Relaxed point defects in ZnRuO4 (P2/c)

Each is one defect in a periodic cell, named by the atoms that it adds and removes. Nearby atoms may have rearranged, and its site needn't be the most stable one. Unless it was free, the lattice is the bulk crystal's, which may come from another functional.

One interstitial Zn atom (O64Ru16Zn17, net moment 0.7 μB), relaxed in r2SCAN with the lattice free:
97
Lattice="9.1694 5.5856 -0.009 -4.9898 0.0178 10.0616 28.3293 -0.0536 -20.156" pbc="T T T"
Zn 28.213 0.874 -18.872
Zn 32.488 4.564 -16.382
O 27.049 0.742 -15.636
O 31.36 3.306 -15.468
O 24.833 2.219 -14.775
O 29.178 4.793 -14.586
Zn 23.564 0.884 -13.908
Ru 30.312 3.616 -13.85
Ru 25.767 3.706 -13.82
O 31.532 4.727 -13.143
O 26.954 4.827 -13.074
O 22.167 2.081 -12.979
O 26.723 2.142 -12.959
O 24.699 3.39 -12.247
O 29.286 3.355 -12.246
O 19.954 0.675 -12.077
O 24.502 0.688 -12.106
Ru 21.116 1.834 -11.352
Ru 25.678 1.831 -11.363
Zn 27.969 4.573 -11.314
O 17.707 0.689 -10.576
O 22.29 0.686 -10.603
O 22.062 3.386 -10.45
O 26.595 3.357 -10.453
O 20.066 2.155 -9.752
O 24.623 2.093 -9.728
O 24.374 4.789 -9.571
O 29 4.806 -9.597
Ru 20.983 3.713 -8.877
Zn 14.124 0.924 -8.821
Zn 18.766 0.909 -8.815
Ru 25.528 3.625 -8.846
O 26.721 4.768 -8.132
O 22.143 4.86 -8.121
O 17.36 2.108 -7.947
O 21.956 2.224 -7.938
O 19.882 3.497 -7.264
O 24.492 3.365 -7.231
O 15.163 0.662 -7.061
O 19.73 0.768 -7.079
Ru 16.32 1.841 -6.322
Ru 20.9 2.09 -6.33
Zn 18.551 4.627 -6.298
Zn 23.213 4.63 -6.346
O 12.917 0.721 -5.566
O 17.485 0.683 -5.558
O 17.272 3.372 -5.404
O 21.876 3.489 -5.379
O 10.657 2.107 -4.699
O 15.262 2.129 -4.721
O 15.042 4.796 -4.493
O 19.614 4.865 -4.512
Zn 9.315 0.928 -3.777
Zn 13.948 0.922 -3.78
Ru 16.232 3.64 -3.784
Ru 11.602 3.601 -3.724
O 17.383 4.811 -3.053
O 12.746 4.844 -3.015
O 7.983 2.107 -2.868
O 12.616 2.111 -2.863
O 10.537 3.37 -2.163
O 15.174 3.382 -2.18
O 5.738 0.708 -2.025
O 10.364 0.695 -2.002
Ru 6.92 1.831 -1.291
Ru 11.538 1.832 -1.26
Zn 13.794 4.586 -1.322
Zn 18.388 4.616 -1.286
O 3.502 0.72 -0.541
O 8.1 0.707 -0.545
O 7.873 3.371 -0.37
O 12.471 3.38 -0.379
O 5.843 2.139 0.322
O 10.463 2.121 0.324
O 14.798 4.849 0.44
O 10.22 4.781 0.506
Zn 4.509 0.931 1.234
Ru 6.814 3.622 1.202
Ru 11.428 3.659 1.219
O 12.559 4.841 1.963
O 7.778 2.113 2.149
O 7.96 4.841 2.059
O 3.19 2.133 2.172
O 10.383 3.36 2.827
O 5.745 3.425 2.884
O 0.957 0.721 3.014
O 5.539 0.728 3.017
Ru 6.727 1.835 3.761
Ru 2.136 1.862 3.768
Zn 9.272 4.611 3.766
Zn 6.713 4.991 3.78
O 3.298 0.701 4.504
O 7.692 3.42 4.654
O 1.085 2.14 5.406
O 5.471 4.855 5.464
Zn -0.328 0.93 6.268
Zn 4.215 4.631 8.793
